Relaxed surfaces of La2O5C (Cmcm)

Miller indices refer to the conventional cell with roughly a = 4.1 Å, b = 7.1 Å, c = 16.0 Å. A slab's termination, or an adsorbate's site, needn't be the most stable one. Unless it was free, the lattice is the bulk crystal's, which may come from another functional.

A (110) slab (6 C, 12 La and 30 O atoms), relaxed in r2SCAN:
48
Lattice="4.1126 0 0 0 15.9925 0 0 0 26.2446" pbc="T T F"
O 3.925 2.86 7.832
O 3.925 5.136 7.832
C 0.315 3.998 8.149
O 1.401 3.998 8.858
La 2.128 1.63 9.179
La 2.128 6.367 9.179
O 2.119 8.671 9.202
O 2.119 15.318 9.202
O 0.709 11.994 9.965
La 0.079 9.387 10.131
La 0.079 14.602 10.131
O 0.067 1.05 10.305
O 0.067 6.946 10.305
C 1.668 11.994 10.825
O 2.13 10.865 11.25
O 2.13 13.123 11.25
O 2.09 2.866 11.429
O 2.09 5.13 11.429
C 2.621 3.998 11.744
O 3.712 3.998 12.399
O 0.126 8.895 12.485
O 0.126 15.093 12.485
La 0.146 1.545 12.645
La 0.146 6.452 12.645
La 2.195 9.541 13.6
La 2.195 14.448 13.6
O 2.215 0.899 13.759
O 2.215 7.097 13.759
O 2.742 11.994 13.845
C 3.833 11.994 14.501
O 0.251 10.863 14.816
O 0.251 13.126 14.816
O 0.211 2.869 14.995
O 0.211 5.127 14.995
C 0.674 3.998 15.42
O 2.274 9.046 15.94
O 2.274 14.943 15.94
La 2.262 1.39 16.113
La 2.262 6.606 16.113
O 1.633 3.998 16.28
O 0.222 0.675 17.042
O 0.222 7.321 17.042
La 0.214 9.626 17.066
La 0.214 14.363 17.066
O 0.94 11.994 17.387
C 2.027 11.994 18.095
O 2.529 10.856 18.413
O 2.529 13.133 18.413

A (100) slab (12 C, 24 La and 60 O atoms), relaxed in r2SCAN:
96
Lattice="7.1779 0 0 0 15.9925 0 0 0 25.6812" pbc="T T F"
O 2.033 3.998 7.165
O 5.144 11.994 7.165
C 0.838 3.998 7.683
C 6.34 11.994 7.683
O 0.282 2.871 7.948
O 0.282 5.125 7.948
O 6.895 10.867 7.948
O 6.895 13.122 7.948
O 4.698 0.853 7.962
La 2.468 1.454 7.973
La 2.468 6.542 7.973
O 4.698 7.143 7.962
O 2.479 8.849 7.962
La 4.71 9.45 7.973
La 4.71 14.538 7.973
O 2.479 15.139 7.962
O 5.253 3.998 9.631
O 1.924 11.994 9.631
O 1.209 0.871 9.849
La 6.032 1.566 9.756
O 3.362 2.873 9.834
C 3.992 3.998 9.765
O 3.362 5.123 9.834
La 6.032 6.43 9.756
O 1.209 7.125 9.849
O 5.969 8.867 9.849
La 1.145 9.562 9.756
O 3.816 10.87 9.834
C 3.186 11.994 9.765
O 3.816 13.119 9.834
La 1.145 14.426 9.756
O 5.969 15.122 9.849
O 7.12 2.865 11.734
O 7.12 5.132 11.734
O 0.058 10.861 11.734
O 0.058 13.128 11.734
O 4.772 0.934 11.835
C 0.55 3.998 11.834
O 4.772 7.063 11.835
O 2.406 8.93 11.835
C 6.628 11.994 11.834
O 2.406 15.059 11.835
La 2.399 1.51 11.876
La 2.399 6.487 11.876
La 4.779 9.506 11.876
La 4.779 14.483 11.876
O 1.809 3.998 12.042
O 5.369 11.994 12.042
O 5.398 3.998 13.639
O 1.78 11.994 13.639
O 1.183 0.934 13.846
La 5.988 1.51 13.805
C 4.139 3.998 13.847
La 5.988 6.487 13.805
O 1.183 7.063 13.846
O 5.995 8.93 13.846
La 1.19 9.506 13.805
C 3.039 11.994 13.847
La 1.19 14.483 13.805
O 5.995 15.059 13.846
O 3.531 2.865 13.947
O 3.531 5.132 13.947
O 3.647 10.861 13.947
O 3.647 13.128 13.947
O 4.798 0.871 15.832
O 6.951 2.873 15.848
O 6.951 5.123 15.848
O 4.798 7.125 15.832
O 2.38 8.867 15.832
O 0.227 10.87 15.848
O 0.227 13.119 15.848
O 2.38 15.122 15.832
La 2.443 1.566 15.925
C 0.403 3.998 15.916
La 2.443 6.43 15.925
La 4.734 9.562 15.925
C 6.775 11.994 15.916
La 4.734 14.426 15.925
O 1.664 3.998 16.05
O 5.513 11.994 16.05
O 1.109 0.853 17.719
La 6.057 1.454 17.708
O 3.871 2.871 17.734
O 3.871 5.125 17.734
La 6.057 6.542 17.708
O 1.109 7.143 17.719
O 6.068 8.849 17.719
La 1.121 9.45 17.708
O 3.306 10.867 17.734
O 3.306 13.122 17.734
La 1.121 14.538 17.708
O 6.068 15.139 17.719
C 4.427 3.998 17.998
C 2.751 11.994 17.998
O 5.622 3.998 18.516
O 1.555 11.994 18.516
